Relaxed surfaces of Cd2InS2As (Cmc21)

Miller indices refer to the conventional cell with roughly a = 12.6 Å, b = 7.3 Å, c = 6.8 Å. A slab's termination, or an adsorbate's site, needn't be the most stable one. Unless it was free, the lattice is the bulk crystal's, which may come from another functional.

A (100) slab (4 As, 8 Cd, 4 In and 8 S atoms), relaxed in r2SCAN+rVV10:
24
Lattice="6.8703 0 0 0 7.245 0 0 0 24.9004" pbc="T T F"
S 6.063 2.332 7.102
S 2.627 4.913 7.102
Cd 3.685 2.732 7.676
Cd 0.25 4.513 7.676
In 6.759 1.194 9.212
In 3.324 6.051 9.212
As 2.471 1.231 9.35
As 5.906 6.014 9.35
S 5.982 2.411 11.33
S 2.547 4.834 11.33
Cd 3.402 2.398 11.48
Cd 6.838 4.847 11.48
Cd 6.838 1.224 13.421
Cd 3.402 6.021 13.421
S 2.547 1.211 13.57
S 5.982 6.034 13.57
As 5.906 2.392 15.55
As 2.471 4.853 15.55
In 3.324 2.428 15.689
In 6.759 4.817 15.689
Cd 0.25 0.891 17.225
Cd 3.685 6.354 17.225
S 2.627 1.29 17.798
S 6.063 5.955 17.798

A (110) slab (4 As, 8 Cd, 4 In and 8 S atoms), relaxed in r2SCAN+rVV10 with the first 8 atoms held:
24
Lattice="6.8703 0 0 0 7.2616 0 0 0 24.9046" pbc="T T F"
Cd 0.033 0.611 11.386
S 2.606 0.645 11.393
As 5.962 3.021 11.435
In 3.38 3.062 11.366
Cd 0.033 4.274 13.495
S 2.606 4.251 13.469
Cd 3.468 6.668 13.479
S 6.041 6.691 13.505
S 2.704 0.477 7.048
S 6.098 3.091 7.165
Cd 0.406 0.976 7.707
Cd 3.697 2.646 7.66
Cd 3.45 6.714 9.237
In 6.805 4.213 9.294
As 2.529 4.285 9.26
S 6.052 6.65 9.27
As 2.497 0.658 15.531
S 6.046 3.037 15.58
Cd 3.463 3.058 15.614
In 6.771 0.584 15.694
Cd 0.228 4.66 17.234
In 3.668 6.378 17.203
S 2.641 4.212 17.721
As 6.037 6.874 17.998

A (310) slab (6 As, 12 Cd, 6 In and 12 S atoms), relaxed in r2SCAN+rVV10:
36
Lattice="6.8703 0 0 0 12.5583 0 0 0 22.8997" pbc="T T F"
As 2.604 7.352 6.759
S 2.655 11.518 7.033
S 2.648 3.151 7.091
In 0.279 7.309 7.73
Cd 0.31 3.161 7.801
Cd 0.406 11.498 7.915
In 3.256 5.303 8.222
Cd 3.329 9.388 8.233
Cd 3.361 1.018 8.286
S 5.983 1.03 8.51
As 5.856 5.238 8.499
S 5.976 9.409 8.477
As 2.438 1.11 10.743
S 2.515 5.268 10.712
S 2.521 9.439 10.751
Cd 6.8 5.26 10.944
In 6.727 1.048 10.981
Cd 6.808 9.405 10.955
Cd 3.373 3.192 11.945
In 3.292 11.549 11.919
Cd 3.365 7.336 11.955
S 5.956 3.157 12.149
S 5.95 7.329 12.188
As 5.873 11.487 12.157
S 2.541 3.188 14.423
As 2.421 7.359 14.401
S 2.548 11.566 14.39
Cd 6.797 11.579 14.613
Cd 6.764 3.209 14.667
In 6.691 7.294 14.677
Cd 3.841 1.099 14.984
Cd 3.745 9.436 15.098
In 3.714 5.288 15.17
S 6.083 9.446 15.809
S 6.09 1.079 15.867
As 6.039 5.245 16.141

A (010) slab (6 As, 12 Cd, 6 In and 12 S atoms), relaxed in r2SCAN+rVV10:
36
Lattice="6.8703 0 0 0 12.5872 0 0 0 22.8985" pbc="T T F"
As 6.067 0 6.706
S 6.079 4.219 7.112
S 6.079 8.368 7.112
In 3.829 0 7.81
Cd 3.736 4.169 7.806
Cd 3.736 8.418 7.806
Cd 6.761 2.007 8.221
Cd 6.761 10.581 8.221
As 2.433 6.294 8.431
In 6.693 6.294 8.362
S 2.539 2.038 8.477
S 2.539 10.549 8.477
S 5.957 2.063 10.748
S 5.957 10.524 10.748
As 5.881 6.294 10.829
In 3.287 6.294 10.892
Cd 3.375 2.137 10.967
Cd 3.375 10.451 10.967
Cd 6.81 4.157 11.931
Cd 6.81 8.43 11.931
In 6.722 0 12.006
As 2.446 0 12.069
S 2.522 4.23 12.151
S 2.522 8.357 12.151
S 5.974 4.256 14.422
S 5.974 8.332 14.422
In 3.258 0 14.537
As 5.868 0 14.468
Cd 3.326 4.287 14.678
Cd 3.326 8.3 14.678
Cd 0.301 2.125 15.093
In 0.394 6.294 15.088
Cd 0.301 10.463 15.093
S 2.644 2.074 15.786
S 2.644 10.513 15.786
As 2.632 6.294 16.192
